Relaxed point defects in AlIn3As4 (P-43m)

Each is one defect in a periodic cell, named by the atoms that it adds and removes. Nearby atoms may have rearranged, and its site needn't be the most stable one. Unless it was free, the lattice is the bulk crystal's, which may come from another functional.

One interstitial Al atom (Al13As48In36, charge +3), relaxed in r2SCAN+rVV10:
97
Lattice="5.9725 11.945 5.9725 5.9725 5.9725 -11.945 -5.9725 11.945 -5.9725" pbc="T T T"
In 2.981 17.919 -14.73
As 4.516 13.358 -13.354
As 1.389 16.439 -13.335
As 4.584 19.373 -13.329
As 4.564 25.335 -13.341
Al 5.979 11.955 -11.931
In 2.983 14.915 -11.902
Al 0.002 17.914 -11.923
Al 5.973 17.892 -11.915
In 2.982 20.9 -11.91
As 4.544 10.504 -10.541
As 1.412 13.342 -10.498
As -1.474 16.503 -10.526
As 4.529 16.481 -10.503
As 1.42 19.339 -10.512
As 4.539 22.459 -10.506
As 7.358 25.277 -10.485
In 0.024 8.948 -8.967
In 3.019 11.946 -8.952
In 8.961 11.995 -8.951
In 5.969 14.928 -8.954
In 0.053 15.009 -9.027
In 2.976 17.912 -8.957
In 8.927 17.919 -8.957
In 0 20.899 -8.96
In 5.961 20.885 -8.961
In 2.981 23.892 -8.964
In 5.945 26.864 -8.957
In 5.925 9.037 -8.882
In 8.958 23.862 -8.949
As 4.563 7.372 -7.416
As 1.464 10.494 -7.424
As 7.444 10.531 -7.394
As -1.455 13.342 -7.364
As 4.564 13.359 -7.401
As 1.426 16.476 -7.378
As 7.392 16.489 -7.407
As 4.545 19.326 -7.406
As 10.499 19.353 -7.416
As 7.394 22.449 -7.409
As 1.43 22.459 -7.416
As 4.543 25.308 -7.397
In 3.026 8.955 -5.981
Al -2.985 11.945 -5.972
Al 0.13 11.929 -5.97
Al 5.98 11.935 -5.968
In 3.015 14.916 -5.982
In 8.929 14.93 -5.976
In -2.988 15.135 -5.977
Al -0.002 17.927 -5.978
Al 5.965 17.901 -5.975
Al 11.823 17.905 -5.972
In 2.985 20.89 -6.017
In 8.938 20.895 -5.977
Al 5.98 23.88 -5.992
As 1.419 7.417 -4.581
As -1.462 10.538 -4.566
As 4.555 10.509 -4.551
As -4.515 13.347 -4.58
As 1.453 19.341 -4.562
As 7.392 19.34 -4.562
As 4.575 22.42 -4.581
As 1.452 13.384 -4.535
As 7.399 13.367 -4.549
As -1.396 16.528 -4.496
As 4.546 16.477 -4.548
As 10.485 16.472 -4.529
In 2.988 23.899 -3.186
In -0.065 20.831 -3.069
In 2.986 6.021 -2.99
In 3.016 11.94 -2.996
In 0.021 14.922 -2.979
In 5.972 14.916 -2.995
In 2.986 17.889 -3.003
In 8.937 17.927 -2.993
In 0.062 8.879 -2.903
As 1.389 4.588 -1.482
As 4.591 19.3 -1.466
As 4.547 7.409 -1.422
As 1.431 10.542 -1.44
As 4.549 13.37 -1.432
As 1.439 16.484 -1.433
As 7.399 16.487 -1.447
As 1.466 22.486 -1.409
In 2.986 8.957 -0.003
Al 5.967 11.924 -0.03
In 2.987 14.913 -0.004
In 8.959 14.933 -0.036
Al -0.005 17.876 -0.004
Al 5.983 17.879 0.005
In 2.989 20.697 -0.004
As 1.426 7.416 1.423
As 4.535 10.544 1.432
As 1.419 13.374 1.419
As 7.356 13.409 1.38
As 4.531 16.487 1.425
In 5.948 14.927 2.977

As in place of one In atom (Al12As49In35, charge +2), relaxed in r2SCAN+rVV10:
96
Lattice="5.9725 11.945 5.9725 5.9725 5.9725 -11.945 -5.9725 11.945 -5.9725" pbc="T T T"
As 1.389 19.435 -16.407
In 3.004 17.918 -14.86
As 1.436 16.468 -13.377
As 4.53 25.297 -13.361
As 4.554 13.337 -13.34
Al 0.065 17.931 -11.962
In 3.004 14.923 -11.933
In 3.013 20.843 -11.931
As -1.431 16.532 -10.561
As 1.431 13.37 -10.518
As 4.541 16.5 -10.518
As 1.426 19.356 -10.504
As 4.526 22.467 -10.522
As 7.39 25.313 -10.522
As 4.567 10.447 -10.438
As 5.966 8.961 -8.958
In -0.008 14.95 -8.96
In 5.971 14.952 -8.959
In 2.995 17.921 -8.951
In 5.975 20.893 -8.96
In 2.979 23.895 -8.954
In 5.97 26.854 -8.958
In 2.959 11.97 -8.895
In 0 20.907 -8.937
As 4.585 7.487 -7.476
As 7.369 10.436 -7.489
As 1.379 10.535 -7.403
As -1.461 13.388 -7.387
As 4.546 13.393 -7.401
As 1.427 16.501 -7.407
As 7.403 16.503 -7.407
As 4.541 19.355 -7.396
As 1.429 22.469 -7.4
As 7.416 22.476 -7.398
As 4.552 25.31 -7.395
In 2.96 9.035 -5.967
Al 5.915 11.917 -5.994
Al -0.026 11.96 -5.95
In 2.976 14.942 -5.968
In 8.942 14.924 -5.989
In -2.972 15.007 -5.983
Al 0.021 17.934 -5.968
Al 5.954 17.904 -5.984
In 8.932 20.846 -5.991
In 2.982 20.908 -5.967
Al 5.97 23.877 -5.961
In 2.994 26.876 -5.983
Al 11.883 17.935 -5.943
As 1.439 7.413 -4.576
As 7.398 13.329 -4.595
As 1.427 13.376 -4.553
As 7.356 19.355 -4.553
As -1.464 10.529 -4.528
As 4.539 10.517 -4.525
As -1.396 16.496 -4.541
As 4.536 16.492 -4.545
As 10.503 16.469 -4.539
As 1.424 19.372 -4.525
As 4.524 22.478 -4.534
In 8.938 17.925 -3.053
In -2.978 5.98 -2.995
In 3.001 6.002 -2.997
In 0.004 8.95 -2.972
In 2.989 11.973 -2.979
In 0.03 14.934 -2.982
In 5.985 14.922 -3.02
In 2.988 17.931 -2.987
In -0.014 20.919 -2.958
In 5.937 20.909 -2.985
In 2.964 23.905 -2.983
As 1.433 4.556 -1.461
As 7.43 16.503 -1.451
As 4.55 7.399 -1.418
As 1.44 10.519 -1.439
As -1.385 13.373 -1.421
As 4.569 13.385 -1.432
As 1.442 16.495 -1.431
As 4.54 19.354 -1.418
As 1.42 22.507 -1.38
Al 0.058 5.952 0.019
In 3.003 8.972 -0.008
Al 0.024 11.929 0.011
Al 5.976 11.944 0.001
In 3.004 14.935 -0.008
Al 0.003 17.898 -0.002
Al 5.981 17.916 -0.019
In 2.974 20.902 0.006
As 1.426 7.427 1.423
As 4.546 10.526 1.436
As 1.436 13.387 1.416
As 7.399 13.389 1.415
As 4.552 16.506 1.419
In 3.007 5.995 2.922
In 2.98 11.952 2.975
In 5.971 14.937 2.965
As 4.549 13.382 4.532

As in place of one Al atom (Al11As49In36, charge +2), relaxed in r2SCAN+rVV10:
96
Lattice="5.9725 11.945 5.9725 5.9725 5.9725 -11.945 -5.9725 11.945 -5.9725" pbc="T T T"
In 0.066 14.901 -14.901
As 1.436 16.489 -13.356
In -2.97 14.944 -11.955
In 2.959 8.989 -11.887
Al 0.005 11.94 -11.937
In 3.001 14.921 -11.929
Al 0.005 17.91 -11.926
In 2.988 20.896 -11.936
As 4.538 10.54 -10.512
As 1.423 13.379 -10.519
As -1.432 16.491 -10.51
As 4.535 16.5 -10.509
As 1.424 19.349 -10.517
As 4.542 22.46 -10.512
In -2.954 12.019 -8.987
In 0.018 14.948 -8.96
In 5.954 14.922 -8.969
In 2.981 17.928 -8.951
In 5.964 20.896 -8.955
In 2.987 23.892 -8.963
In 2.958 6.048 -8.929
In -0.008 8.971 -8.943
In 5.912 8.987 -8.929
In 2.98 11.97 -8.946
As 4.551 7.402 -7.375
As 1.437 10.519 -7.407
As 7.416 10.507 -7.411
As -1.398 13.374 -7.397
As 4.553 13.374 -7.393
As 1.434 16.499 -7.393
As 7.38 16.492 -7.408
As 4.545 19.348 -7.392
As 1.433 22.467 -7.41
As 7.403 22.457 -7.412
As 4.546 25.32 -7.409
Al 0.01 5.967 -5.969
In 2.989 8.976 -5.958
As -5.971 11.943 -5.972
Al 0.021 11.937 -5.969
Al 5.981 11.937 -5.979
In 2.99 14.931 -5.975
In 8.935 14.906 -6.038
In -2.953 14.961 -6.038
Al -0.005 17.91 -5.966
Al 5.957 17.912 -5.969
In 2.978 20.902 -5.98
In -2.953 8.929 -5.909
As 1.43 7.406 -4.554
As 1.431 13.376 -4.551
As -1.408 10.516 -4.538
As 4.555 10.526 -4.54
As -4.533 13.386 -4.537
As 7.411 13.383 -4.549
As -1.436 16.479 -4.531
As 4.536 16.494 -4.54
As 10.508 16.486 -4.531
As 1.426 19.355 -4.537
As 7.375 19.356 -4.547
As 4.527 22.458 -4.54
In 0.06 3.014 -3.014
In -2.97 5.971 -2.972
In 3 5.998 -2.994
In 0.02 8.948 -2.975
In 5.973 8.958 -2.985
In -2.951 11.891 -2.953
In 2.995 11.955 -2.992
In 0.012 14.923 -2.987
In 5.967 14.928 -2.996
In 2.983 17.919 -2.987
In -0.063 20.878 -3.013
As 1.434 4.568 -1.437
As -1.42 7.404 -1.424
As 4.554 7.402 -1.422
As 1.437 10.527 -1.44
As -1.422 13.383 -1.425
As 4.555 13.376 -1.43
As 1.434 16.488 -1.433
As 7.406 16.486 -1.449
As -1.422 19.322 -1.425
As 4.539 19.348 -1.429
As 1.444 22.457 -1.44
Al 0.003 5.978 0.002
In 2.978 8.951 -0.021
Al 0.003 11.925 0.001
Al 5.978 11.94 -0.016
In 2.992 14.925 -0.011
Al 0.004 17.89 0.003
As 1.424 7.41 1.421
As 4.539 10.52 1.407
As 1.426 13.388 1.423
As 7.402 13.383 1.4
As 4.536 16.484 1.43
As 1.431 19.325 1.428
In 2.975 5.974 2.973
In 2.952 11.889 2.952
As 4.531 13.387 4.53
